Relaxed crystal structures

MoCr7 (R-3m), relaxed in PBEsol:
{"group": "R-3m", "cell": {"a": 8.086, "c": 9.937}, "sites": [["Mo", "6c", 0, 0, 0.1286], ["Cr", "6c", 0, 0, 0.3782], ["Cr", "18h", 0.1646, 0.8354, 0.4573], ["Cr", "18h", 0.165, 0.835, 0.7068]]}

Ta7Cr (R-3m), relaxed in r2SCAN:
{"group": "R-3m", "cell": {"a": 9.269, "c": 11.304}, "sites": [["Ta", "6c", 0, 0, 0.1275], ["Ta", "18h", 0.1651, 0.8349, 0.4574], ["Ta", "18h", 0.1662, 0.8338, 0.7075], ["Cr", "6c", 0, 0, 0.3772]]}

RbIn7 (R-3m), relaxed in r2SCAN:
{"group": "R-3m", "cell": {"a": 7.574, "c": 31.675}, "sites": [["Rb", "6c", 0, 0, 0.1985], ["In", "6c", 0, 0, 0.4556], ["In", "18h", 0.1324, 0.8676, 0.6861], ["In", "18h", 0.1379, 0.8621, 0.0796]]}
